Relaxed structures from a DFT study of an ordered monolayer of the silanetriol C11H26O3Si (O-H* + R-Si(OH)3 → O-Si(OH)2R* + H2O, R = undecyl) on β-Si3N4(0001) with 6.0 OH and 6.0 NH per nm²

They can include metastable forms, forms that only their symmetry keeps from distorting, and reference structures, such as a clean host or a free molecule. Many lattices were held, and may come from another functional. Learned potentials proposed many of the starting structures, and made any amorphous part.

A slab (22 C, 60 H, 20 N, 7 O and 17 Si atoms), relaxed in rev-vdW-DF2 with the first 20 atoms held:
126
Lattice="6.5791 3.7984 0 -6.5791 3.7984 0 0 0 48" pbc="T T F"
H 1.971 1.461 1
H 4.328 4.775 1
H 0.28 5.159 1
H -0.657 2.727 1.36
H -3.89 3.005 1.359
H -2.033 5.664 1.36
Si 1.52 2.207 2.197
N -0.203 2.392 2.197
N -4.406 2.779 2.197
N 2.193 3.798 2.197
Si 3.908 4.011 2.197
Si 1.152 5.177 2.197
N -1.97 6.225 2.197
N 1.97 1.372 3.649
Si -1.152 2.42 3.649
Si -3.908 3.586 3.649
N -2.193 3.798 3.649
N 4.406 4.818 3.649
N 0.203 5.205 3.649
Si -1.52 5.389 3.649
Si 1.517 2.204 5.115
N -0.215 2.383 5.115
N -4.403 2.795 5.112
N 2.189 3.801 5.129
Si 3.909 4.009 5.114
Si 1.152 5.186 5.106
N -1.971 6.211 5.104
N 2.005 1.394 6.575
Si -1.142 2.391 6.598
Si -3.911 3.59 6.59
N 4.379 4.816 6.577
N 0.195 5.198 6.556
Si -1.528 5.385 6.575
N -2.187 3.782 6.701
N -0.126 2.319 7.984
N -4.468 2.75 7.984
Si 1.11 5.165 8.014
N -2.018 6.274 7.956
Si 1.575 2.209 8.051
Si 3.887 4.036 8.052
N 2.17 3.827 8.173
H -3.828 2.842 8.784
H -2.178 5.672 8.766
H -0.583 2.621 8.853
O 2.177 1.534 9.446
O 0.106 5.217 9.356
O 4.288 4.775 9.474
H -1.373 0.836 9.819
H 0.111 6.923 9.809
O -6.396 3.883 10.442
H 2.273 4.058 10.605
O -0.682 3.072 10.741
Si -4.866 4.437 10.741
H -1.669 3.061 10.806
O -3.717 3.222 10.824
Si 0.07 4.54 10.874
H -4.008 2.333 11.143
O 1.672 4.401 11.307
H -1.892 5.523 11.96
C -0.818 5.465 12.224
H -0.472 6.504 12.299
C 1.67 1.495 12.391
H 0.699 2.014 12.455
H 2.435 2.288 12.455
H -5.374 3.424 13.447
H -1.088 3.725 13.52
C -4.761 4.335 13.588
C -0.639 4.735 13.571
H -3.717 3.979 13.66
H 0.44 4.576 13.761
H -2.322 5.628 14.613
H 0.327 1.483 14.828
C -1.234 5.491 14.761
H -0.802 6.51 14.8
C 1.399 1.209 14.896
H 1.944 2.169 15.001
H -5.464 3.187 16.041
H -1.426 3.761 16.047
C -4.952 4.163 16.149
C -0.973 4.772 16.085
H -3.874 3.93 16.246
H 0.118 4.605 16.195
H -2.581 5.67 17.23
H 0.047 1.249 17.333
C -1.49 5.511 17.319
C 1.136 1.063 17.417
H -1.039 6.522 17.356
H 1.604 2.065 17.485
H -1.638 3.758 18.578
C -1.183 4.768 18.619
C -5.158 4.092 18.706
H -0.09 4.598 18.691
H 0.952 6.889 18.654
H -4.069 3.91 18.792
H -2.756 5.652 19.82
H -0.167 1.186 19.875
C -1.663 5.488 19.879
H -1.209 6.497 19.921
C 0.927 1.026 19.953
H 1.375 2.039 19.982
H -1.79 3.719 21.118
H -0.237 4.553 21.21
C -1.33 4.726 21.162
H 0.79 6.888 21.243
H -4.245 3.942 21.339
C -5.338 4.101 21.262
H -0.348 1.206 22.42
C -1.784 5.435 22.438
H -2.876 5.612 22.395
C 0.748 1.056 22.496
H 1.188 2.073 22.504
H -1.319 6.438 22.486
H -1.927 3.662 23.665
H -0.357 4.463 23.739
C -1.446 4.658 23.711
C -5.507 4.155 23.815
H 0.634 6.939 23.807
H -4.414 4.009 23.89
C 0.568 1.129 25.034
H -0.526 1.265 24.989
C -1.873 5.379 24.989
H -2.957 5.578 24.99
H 1.021 2.133 25.081
H -1.36 6.349 25.088
H -1.641 4.785 25.887
H 0.805 0.609 25.975

A slab (22 C, 60 H, 20 N, 7 O and 17 Si atoms), relaxed in rev-vdW-DF2 with the first 20 atoms held:
126
Lattice="6.5791 3.7984 0 -6.5791 3.7984 0 0 0 48" pbc="T T F"
H 1.971 1.461 1
H 4.328 4.775 1
H 0.28 5.159 1
H -0.657 2.727 1.36
H -3.89 3.005 1.359
H -2.033 5.664 1.36
Si 1.52 2.207 2.197
N -0.203 2.392 2.197
N -4.406 2.779 2.197
N 2.193 3.798 2.197
Si 3.908 4.011 2.197
Si 1.152 5.177 2.197
N -1.97 6.225 2.197
N 1.97 1.372 3.649
Si -1.152 2.42 3.649
Si -3.908 3.586 3.649
N -2.193 3.798 3.649
N 4.406 4.818 3.649
N 0.203 5.205 3.649
Si -1.52 5.389 3.649
Si 1.514 2.208 5.106
N -0.217 2.394 5.115
N -4.404 2.79 5.107
N 2.195 3.8 5.119
Si 3.915 4.008 5.114
Si 1.151 5.181 5.113
N -1.96 6.212 5.113
N 1.983 1.386 6.559
Si -1.146 2.406 6.598
Si -3.918 3.592 6.578
N 4.396 4.818 6.574
N 0.208 5.188 6.578
Si -1.513 5.392 6.591
N -2.194 3.793 6.705
Si 1.566 2.211 8.025
N -0.139 2.351 7.999
N -4.459 2.741 7.974
Si 3.898 4.031 8.043
Si 1.14 5.138 8.039
N -1.955 6.286 7.988
N 2.198 3.802 8.115
H -3.758 2.832 8.716
H -0.571 2.764 8.837
H -2.194 5.7 8.795
O 2.173 1.466 9.357
O 4.237 4.821 9.463
O 0.282 5.161 9.46
H -1.4 1.089 9.742
H 0.114 7.098 9.674
O 0.172 0.12 10.44
H 2.596 6.068 10.65
Si -4.849 4.456 10.7
O -1.03 3.251 10.787
O -3.768 3.19 10.889
H -2.021 3.167 10.856
Si -0.482 4.799 10.885
H 4.83 2.88 10.999
O -1.862 5.708 11.026
H 2.163 2.616 12.097
H 1.619 4.601 12.208
C 1.723 1.622 12.281
C 0.632 5.078 12.356
H 0.826 6.163 12.388
H 0.66 1.791 12.535
H -3.033 4.806 13.26
C -4.119 4.736 13.443
H -4.342 3.655 13.465
C 0.05 4.661 13.719
H -0.057 3.563 13.771
H -0.969 5.074 13.829
H 1.965 4.845 14.715
C 2.122 1.532 14.806
H 2.275 2.628 14.784
C 0.915 5.158 14.884
H 0.927 6.264 14.868
H 1.043 1.378 15.012
H -2.562 4.981 15.766
H -3.681 3.625 15.893
C -3.625 4.729 15.936
H 0.407 3.58 16.282
C 0.46 4.685 16.265
H -0.569 5.042 16.452
H 2.409 4.84 17.198
H 2.544 2.518 17.342
C -4.042 5.21 17.324
C 1.37 5.172 17.395
H 1.4 6.278 17.385
H 1.488 1.112 17.52
H -2.105 5.029 18.248
H -3.105 3.584 18.408
C -3.14 4.69 18.44
H 0.861 3.594 18.793
C 0.937 4.699 18.783
H -0.083 5.072 18.989
H 2.898 4.798 19.702
C -3.562 5.151 19.834
H 2.984 2.458 19.854
C 1.869 5.157 19.906
H 1.927 6.261 19.899
H -4.597 4.812 20.041
H -1.604 5.01 20.721
H -2.575 3.551 20.91
C -2.628 4.656 20.937
H 1.339 3.585 21.302
C 1.43 4.688 21.294
H 0.416 5.076 21.498
H 3.397 4.784 22.196
C -3.029 5.116 22.338
H -4.159 2.439 22.431
H 3.538 2.424 22.368
C 2.368 5.133 22.417
H -4.068 4.795 22.551
H -1.068 4.926 23.211
H -2.07 3.488 23.389
C -2.097 4.593 23.43
H 1.869 3.531 23.782
C 1.954 4.633 23.802
H 0.943 5.011 24.039
H 3.948 4.726 24.687
C -2.49 5.05 24.834
C 2.92 5.062 24.906
H -2.448 6.147 24.92
H -3.633 2.36 25.004
H -3.519 4.739 25.082
H -1.82 4.627 25.599
H 2.632 4.644 25.883

A slab (22 C, 60 H, 20 N, 7 O and 17 Si atoms), relaxed in rev-vdW-DF2 with the first 20 atoms held:
126
Lattice="6.5791 3.7984 0 -6.5791 3.7984 0 0 0 48" pbc="T T F"
H 1.971 1.461 1
H 4.328 4.775 1
H 0.28 5.159 1
H -0.657 2.727 1.36
H -3.89 3.005 1.359
H -2.033 5.664 1.36
Si 1.52 2.207 2.197
N -0.203 2.392 2.197
N -4.406 2.779 2.197
N 2.193 3.798 2.197
Si 3.908 4.011 2.197
Si 1.152 5.177 2.197
N -1.97 6.225 2.197
N 1.97 1.372 3.649
Si -1.152 2.42 3.649
Si -3.908 3.586 3.649
N -2.193 3.798 3.649
N 4.406 4.818 3.649
N 0.203 5.205 3.649
Si -1.52 5.389 3.649
Si 1.512 2.207 5.111
N -0.22 2.386 5.113
N -4.395 2.787 5.105
N 2.196 3.8 5.13
Si 3.918 4.007 5.124
Si 1.153 5.184 5.107
N -1.961 6.214 5.11
N 1.97 1.389 6.576
Si -1.161 2.409 6.59
Si -3.913 3.596 6.572
N 4.42 4.786 6.606
N 0.214 5.195 6.563
Si -1.504 5.382 6.575
N -2.195 3.8 6.652
N -4.397 2.714 7.941
Si 1.514 2.211 8.032
N -0.167 2.428 7.981
Si 1.159 5.156 8.026
N -1.995 6.221 8.016
Si 3.911 4.015 8.086
N 2.2 3.79 8.177
H -2.432 5.572 8.682
H -0.614 2.808 8.823
H -4.145 3.132 8.84
H -0.529 5.859 9.246
O 1.957 1.339 9.373
O 0.238 5.251 9.411
O 4.455 4.689 9.491
H 1.877 5.636 10.686
O -3.925 2.422 10.832
Si -2.429 1.735 10.86
O -1.379 3.025 10.885
Si 2.091 1.741 10.961
H -1.815 3.911 10.987
H 0.692 3.485 11.099
O 1.656 3.321 11.22
O -2.841 5.412 11.24
H -5.888 3.622 11.539
H -2.433 6.096 11.805
C 1.076 0.687 12.102
H 5.177 3.767 12.263
H 0.212 1.311 12.379
C 4.343 4.48 12.403
H 3.398 3.918 12.479
H -3.778 3.662 13.126
C -4.782 4.034 13.381
H -1.268 2.222 13.628
C -2.041 1.437 13.729
H -5.32 3.171 13.822
H -2.976 1.965 13.979
H 2.462 2.199 14.045
C 1.92 1.322 14.451
H 0.913 1.695 14.717
H 5.884 3.834 14.688
C 4.908 4.313 14.894
H 4.173 3.488 14.955
H -2.887 4.418 15.484
C -3.957 4.603 15.707
H -4.383 3.611 15.963
H -1.014 2.17 16.128
C -1.614 1.245 16.237
H -2.633 1.581 16.513
H 2.952 2.696 16.728
C 2.503 1.706 16.935
H 0.011 0.131 17.132
H 1.433 1.899 17.142
H 4.996 3.247 17.449
C 5.546 4.204 17.375
H -2.344 4.736 17.986
C -3.427 4.881 18.171
H -3.842 3.863 18.315
H -0.562 2.097 18.645
C -1.077 1.119 18.726
H -2.13 1.357 18.977
H 3.408 2.886 19.349
C 2.956 1.882 19.458
H 1.876 2.055 19.62
H -5.972 3.908 19.637
C -0.457 0.31 19.865
H -0.945 6.915 19.917
H -1.95 4.817 20.533
C -3.035 4.98 20.684
H -3.479 3.968 20.767
C -0.569 0.996 21.226
H -0.071 1.985 21.185
H -1.636 1.208 21.441
H 3.776 2.945 21.918
C 3.318 1.94 21.991
H 2.235 2.113 22.131
H -5.484 3.78 22.168
C 0.023 0.171 22.368
H -0.459 6.772 22.386
H -1.617 4.852 23.083
C -2.703 5.015 23.218
H -3.152 4.005 23.278
C -0.127 0.827 23.741
H 0.369 1.815 23.729
H -1.198 1.033 23.928
H 4.075 2.979 24.485
C -2.956 5.774 24.52
H 2.544 2.107 24.699
H -5.065 3.571 24.717
C -6.137 3.77 24.872
H -0.07 6.594 24.925
H -2.535 5.246 25.39
H 0.331 0.462 25.851

A slab (11 C, 36 H, 20 N, 5 O and 16 Si atoms), relaxed in rev-vdW-DF2 with the first 20 atoms held:
88
Lattice="6.5791 3.7984 0 -6.5791 3.7984 0 0 0 48" pbc="T T F"
H 1.971 1.461 1
H 4.328 4.775 1
H 0.28 5.159 1
H -0.657 2.727 1.36
H -3.89 3.005 1.359
H -2.033 5.664 1.36
Si 1.52 2.207 2.197
N -0.203 2.392 2.197
N -4.406 2.779 2.197
N 2.193 3.798 2.197
Si 3.908 4.011 2.197
Si 1.152 5.177 2.197
N -1.97 6.225 2.197
N 1.97 1.372 3.649
Si -1.152 2.42 3.649
Si -3.908 3.586 3.649
N -2.193 3.798 3.649
N 4.406 4.818 3.649
N 0.203 5.205 3.649
Si -1.52 5.389 3.649
Si 1.511 2.207 5.113
N -0.22 2.397 5.113
N -4.4 2.792 5.115
N 2.196 3.799 5.13
Si 3.916 4.005 5.108
Si 1.152 5.183 5.112
N -1.963 6.211 5.107
N 1.953 1.388 6.581
Si -1.161 2.417 6.587
Si -3.926 3.598 6.592
N 4.41 4.808 6.567
N 0.211 5.183 6.572
Si -1.51 5.391 6.58
N -2.201 3.803 6.685
N -0.179 2.406 8.025
N -4.463 2.753 7.98
Si 3.887 4.039 8.034
Si 1.139 5.169 8.048
N -1.997 6.263 7.982
Si 1.537 2.201 8.057
N 2.184 3.804 8.182
H -0.489 3.141 8.677
H -2.356 5.649 8.722
H -4.063 3.099 8.855
H -1.285 1.408 9.285
O 2.05 1.378 9.384
O 4.376 4.854 9.394
O 0.219 5.07 9.434
H -0.484 5.742 9.553
H 4 3.518 10.669
H 0.91 3.81 10.8
Si 2.314 1.957 10.946
O 3.841 2.589 10.957
H -2.852 3.05 11.02
O 1.128 3.023 11.345
H -5.183 3.699 11.884
H -1.599 1.027 12.045
C -3.021 3.429 12.047
C -4.284 4.309 12.097
H -2.133 4.039 12.298
H 2.594 5.408 12.709
H -0.763 6.394 12.899
C -3.119 2.237 13.001
C -1.864 1.368 13.063
H -4.422 4.692 13.125
H -1.003 1.975 13.399
H 3.604 3.427 13.697
H 0.199 4.188 13.787
C -0.882 6.762 13.937
H -3.351 2.614 14.018
C 4.535 3.954 13.978
H 0.061 7.282 14.192
H 1.15 2.035 14.639
H -2.011 5.046 14.624
C 0.096 4.577 14.819
C -1.066 5.569 14.875
H 4.384 4.304 15.019
H 1.041 5.114 15.034
H -1.004 2.884 15.605
C 1.104 2.401 15.681
C -0.045 3.405 15.791
H 2.062 2.924 15.86
H -1.189 5.935 15.913
H 0.034 0.67 16.471
H -4.773 4.302 16.515
C 0.976 1.218 16.639
H -0.103 3.789 16.828
H 0.98 1.556 17.688

A slab (11 C, 36 H, 20 N, 5 O and 16 Si atoms), relaxed in rev-vdW-DF2 with the first 20 atoms held:
88
Lattice="6.5791 3.7984 0 -6.5791 3.7984 0 0 0 48" pbc="T T F"
H 1.971 1.461 1
H 4.328 4.775 1
H 0.28 5.159 1
H -0.657 2.727 1.36
H -3.89 3.005 1.359
H -2.033 5.664 1.36
Si 1.52 2.207 2.197
N -0.203 2.392 2.197
N -4.406 2.779 2.197
N 2.193 3.798 2.197
Si 3.908 4.011 2.197
Si 1.152 5.177 2.197
N -1.97 6.225 2.197
N 1.97 1.372 3.649
Si -1.152 2.42 3.649
Si -3.908 3.586 3.649
N -2.193 3.798 3.649
N 4.406 4.818 3.649
N 0.203 5.205 3.649
Si -1.52 5.389 3.649
Si 1.505 2.202 5.113
N -0.222 2.401 5.108
N -4.395 2.792 5.114
N 2.192 3.795 5.141
Si 3.914 4.003 5.11
Si 1.154 5.188 5.122
N -1.959 6.213 5.105
N 1.909 1.369 6.584
Si -1.168 2.415 6.574
Si -3.914 3.607 6.585
N 4.407 4.801 6.575
N 0.23 5.234 6.602
Si -1.501 5.397 6.579
N -2.194 3.805 6.652
N -0.198 2.453 8.013
N -4.365 2.748 8.028
Si 3.889 4.002 8.039
N -2.056 6.23 7.955
Si 1.522 2.222 8.061
Si 1.149 5.19 8.09
N 2.184 3.807 8.209
H -0.531 3.191 8.65
H -3.568 2.657 8.675
H -2.258 5.586 8.732
H -1.282 1.48 9.171
H -4.759 4.161 9.178
O 1.959 1.328 9.375
O 4.427 4.836 9.374
O 0.222 5.224 9.416
O -1.993 4.392 10.348
H 5.069 3.656 10.629
H -2.885 4.672 10.633
Si -0.665 5.296 10.809
H 0.907 2.789 11.01
O -1.069 6.819 11.243
H -4.474 4.526 11.909
C 0.577 3.028 12.036
H -0.361 2.465 12.196
C 0.314 4.535 12.181
H 1.278 5.08 12.213
H -2.921 2.627 12.753
H 2.602 3.072 12.782
C 1.656 2.538 13.005
C -4.675 4.829 12.955
H -0.182 4.746 13.145
H -5.599 4.289 13.232
H -2.614 4.969 13.595
H 5.064 4.48 13.666
C -3.213 2.895 13.789
C -3.522 4.391 13.857
H 1.381 2.829 14.039
H 2.445 6.12 14.007
H -1.185 3.022 14.546
H -0.075 6.419 14.516
C 4.759 4.755 14.695
C -2.114 2.456 14.757
H 3.826 4.193 14.893
H -3.759 4.668 14.904
H 0.178 1.098 15.522
C -0.407 6.612 15.552
C -0.743 0.502 15.681
H -1.328 6.017 15.693
H -2.408 2.731 15.789
H -4.981 2.919 16.407
H 0.912 5.076 16.382
C 0.667 6.14 16.531
H -1.072 0.719 16.715
H 0.335 6.265 17.574

A slab (11 C, 36 H, 20 N, 5 O and 16 Si atoms), relaxed in rev-vdW-DF2 with the first 20 atoms held:
88
Lattice="6.5791 3.7984 0 -6.5791 3.7984 0 0 0 48" pbc="T T F"
H 1.971 1.461 1
H 4.328 4.775 1
H 0.28 5.159 1
H -0.657 2.727 1.36
H -3.89 3.005 1.359
H -2.033 5.664 1.36
Si 1.52 2.207 2.197
N -0.203 2.392 2.197
N -4.406 2.779 2.197
N 2.193 3.798 2.197
Si 3.908 4.011 2.197
Si 1.152 5.177 2.197
N -1.97 6.225 2.197
N 1.97 1.372 3.649
Si -1.152 2.42 3.649
Si -3.908 3.586 3.649
N -2.193 3.798 3.649
N 4.406 4.818 3.649
N 0.203 5.205 3.649
Si -1.52 5.389 3.649
Si 1.508 2.201 5.111
N -0.22 2.394 5.109
N -4.393 2.789 5.113
N 2.189 3.794 5.129
Si 3.908 4.006 5.107
Si 1.153 5.186 5.119
N -1.961 6.214 5.113
N 1.946 1.37 6.574
Si -1.157 2.414 6.58
Si -3.908 3.596 6.584
N 4.378 4.826 6.565
N 0.228 5.231 6.59
Si -1.497 5.399 6.589
N -2.191 3.805 6.677
Si 1.531 2.224 8.035
N -0.159 2.425 7.968
N -4.387 2.756 8.045
Si 3.892 4.027 8.023
N -1.994 6.275 7.975
Si 1.127 5.168 8.087
N 2.189 3.804 8.164
H -3.565 2.588 8.644
H -0.604 2.852 8.784
H -2.012 5.703 8.823
H -4.566 4.182 9.121
O 1.973 1.352 9.39
O 4.333 4.898 9.36
O 0.194 5.12 9.435
H 0.024 5.975 9.919
H 0.484 0.578 10.464
H 3.183 2.607 10.678
O 6.369 3.724 10.717
Si 4.803 4.284 10.831
H -3.356 3.116 11.086
O 3.964 2.916 11.18
H -1.042 2.52 11.925
H 2.051 1.296 12.099
C -1.905 1.842 12.086
C -3.2 2.67 12.088
H 2.502 5.82 12.277
H 1.211 3.513 12.911
H -2.241 4.41 12.916
H -1.742 1.396 13.085
C -3.14 3.799 13.12
C -4.36 4.72 13.125
H -5.269 4.149 13.393
H 3.354 2.609 13.831
H 0.216 5.729 13.777
C 1.267 3.144 13.956
C 2.392 2.117 14.063
H -2.997 3.363 14.129
H 0.295 2.656 14.16
H 5.786 4.073 14.633
H 2.392 4.847 14.685
C 0.283 5.338 14.812
C 1.434 4.335 14.901
H -0.672 4.809 14.997
H 2.469 1.758 15.109
H -5.216 3.236 15.619
C 5.83 3.705 15.675
H 4.875 3.177 15.849
C 0.405 6.507 15.79
H 1.516 3.965 15.942
H 0.303 1.65 16.462
H -1.47 1.798 16.508
C -0.633 1.092 16.632
H 0.451 6.116 16.825
H -0.632 0.755 17.681
